Relaxed structures: Fm-3m KCl(100) on P42/nmc HgI2(001)

1 cell of KCl(100) on 1 of HgI2(001), with [01-1] along [100]; the film is strained by −0.2% and −0.2% in the plane and +0.3% along its normal. The learned potential PET-MAD placed the film on the substrate, for up to three pairs of terminations. DFT then relaxed up to 6 Å on each side of the interface, with the rest of the substrate held and the rest of the film rigid, and the same atoms of each slab alone.

The interface (6 Cl, 4 Hg, 8 I and 6 K atoms), relaxed in r2SCAN+rVV10:
24
Lattice="4.4026 0 0 0 4.4026 0 0 0 56" pbc="T T F"
I 2.215 4.402 7.545
Hg 0.015 4.395 9.317
I 0.012 2.2 11.082
I 2.201 0 13.729
Hg 2.201 2.201 15.499
I 0 2.201 17.269
I 2.201 0 20.015
Hg 0 0 21.785
I 0 2.201 23.555
I 2.184 0.002 26.219
Hg 2.279 2.198 27.979
I 0.055 2.218 29.742
Cl 2.22 2.233 32.849
K 0.019 0.031 32.851
Cl 0.024 0.042 35.948
K 2.226 2.244 35.964
K 0.039 0.038 39.075
Cl 2.241 2.24 39.075
Cl 0.039 0.038 42.206
K 2.241 2.24 42.206
K 0.046 0.043 45.332
Cl 2.244 2.243 45.332
K 2.24 2.242 48.426
Cl 0.037 0.041 48.452

The strained slab of Fm-3m KCl(100) alone (6 Cl and 6 K atoms), relaxed in r2SCAN+rVV10:
12
Lattice="4.4026 0 0 0 4.4026 0 0 0 28.8" pbc="T T F"
K 0.03 0.048 6.617
Cl 2.228 2.251 6.59
Cl 0.034 0.045 9.707
K 2.239 2.242 9.705
K 0.049 0.038 12.834
Cl 2.25 2.239 12.834
Cl 0.049 0.038 15.964
K 2.25 2.239 15.964
K 0.056 0.043 19.09
Cl 2.254 2.243 19.09
Cl 0.046 0.04 22.21
K 2.249 2.241 22.184
